Relaxed structures: R-3 In6WO12(0001) on Cmce KO(111)

1 cell of In6WO12(0001) on 2 of KO(111), with [2-1-10] along [10-1]; the film is strained by +1.4% and −2.8% in the plane and +0.8% along its normal. The learned potential PET-MAD placed the film on the substrate, for up to three pairs of terminations. DFT then relaxed up to 6 Å on each side of the interface, with the rest of the substrate held and the rest of the film rigid, and the same atoms of each slab alone.

The strained slab of R-3 In6WO12(0001) alone (42 In, 84 O and 7 W atoms), relaxed in r2SCAN+rVV10:
133
Lattice="4.6252 8.017 0 -4.9752 8.017 0 0 0 33.6" pbc="T T F"
O -2.34 6.18 6.758
O 2.461 11.38 6.758
O -0.07 12.591 6.757
O 3.71 7.657 7.114
O 1.046 5.701 7.184
O 0.504 8.913 7.226
In 2.507 9.374 7.601
W 1.556 12.737 7.571
In 3.196 5.736 7.674
In -0.51 7.023 7.714
In 0.453 3.943 8.098
In -4.038 8.064 8.061
In -0.752 10.341 8.085
O -0.113 1.973 8.192
O -2.01 8.514 8.264
O -2.278 11.756 8.262
O -1.313 5.058 8.815
O 0.487 14.067 8.835
O 1.025 11.358 8.931
O 2.591 6.1 9.75
O 2.452 8.847 9.695
O 0.086 7.367 9.8
O -3.945 8.419 10.246
O 0.668 3.691 10.262
O -1.1 10.27 10.265
In -0.406 1.819 10.621
In -1.78 8.38 10.579
In -2.294 12.071 10.58
W 1.724 7.461 10.833
In -0.803 5.074 10.946
In 0.804 10.865 11.006
In 0.215 14.513 10.969
O -1.809 3.178 11.37
O -2.243 6.505 11.351
O -0.43 12.623 11.384
O 3.358 7.62 11.83
O 1.07 6.044 11.896
O 0.845 8.783 11.878
O -2.159 8.871 12.733
O -2.533 11.585 12.698
O 0.222 1.915 12.756
O -0.998 4.974 13.228
O 0.812 11.103 13.239
O 0.415 14.432 13.234
In -1.62 3.062 13.595
In -2.197 6.785 13.592
In -0.638 12.524 13.622
W -3.137 10.15 13.796
In 0.901 5.496 13.999
In 3.966 7.773 13.968
In 0.319 9.221 13.998
O 2.915 5.867 14.356
O -0.297 7.306 14.362
O 2.517 9.195 14.351
O -1.515 10.37 14.832
O 0.867 3.41 14.861
O -3.738 8.712 14.893
O -2.043 3.526 15.74
O -2.416 6.24 15.705
O -0.012 12.605 15.763
O 0.929 5.758 16.246
O 3.744 7.646 16.235
O 0.532 9.087 16.241
In 3.122 5.734 16.602
In -0.521 7.179 16.629
In 2.545 9.458 16.599
W 1.605 12.822 16.802
In 0.436 3.876 17.005
In -3.957 8.169 17.006
In -0.893 10.446 16.975
O -0.18 1.961 17.368
O -1.944 8.539 17.363
O -2.342 11.867 17.358
O -1.398 5.025 17.839
O 1.004 11.385 17.9
O 0.633 14.099 17.868
O 2.699 6.199 18.747
O 2.326 8.913 18.711
O 0.105 7.26 18.77
O 0.648 3.742 19.248
O -1.115 10.319 19.242
O -3.93 8.431 19.253
In -0.404 1.834 19.636
In -1.737 8.407 19.608
In -2.314 12.13 19.606
W 1.721 7.478 19.809
In -0.776 5.101 19.982
In 0.785 10.841 20.013
In 0.203 14.565 20.012
O -1.827 3.195 20.37
O -2.225 6.522 20.365
O -0.413 12.651 20.375
O 3.344 7.698 20.846
O 1.121 6.04 20.907
O 0.75 8.755 20.875
O -2.533 11.585 21.718
O 0.222 1.915 21.776
O -2.159 8.871 21.753
O -0.975 4.992 22.219
O 0.407 14.45 22.233
O 0.828 11.12 22.251
In -1.626 3.103 22.639
In -2.202 6.763 22.601
In -0.605 12.553 22.666
W -3.129 10.156 22.782
In 0.887 5.539 23.027
In 3.98 7.794 22.979
In 0.351 9.251 23.025
O 2.899 5.916 23.34
O -0.293 7.349 23.343
O 2.531 9.198 23.351
O -1.496 10.296 23.822
O 0.949 3.484 23.86
O -3.83 8.759 23.916
O -2.414 6.249 24.675
O -1.904 3.548 24.774
O -0.089 12.58 24.793
O 0.872 5.863 25.343
O 0.602 9.113 25.34
O 3.684 7.63 25.407
In 3.109 5.66 25.509
In -0.654 7.289 25.519
In 2.637 9.55 25.54
In 0.365 3.868 25.945
In -0.897 10.605 25.91
W -2.964 4.884 26.046
In -3.908 8.252 26.019
O -1.903 8.712 26.396
O -2.459 11.923 26.431
O -0.145 1.943 26.502
O -1.341 5.003 26.865
O -3.841 6.257 26.858
O 0.904 11.461 26.867
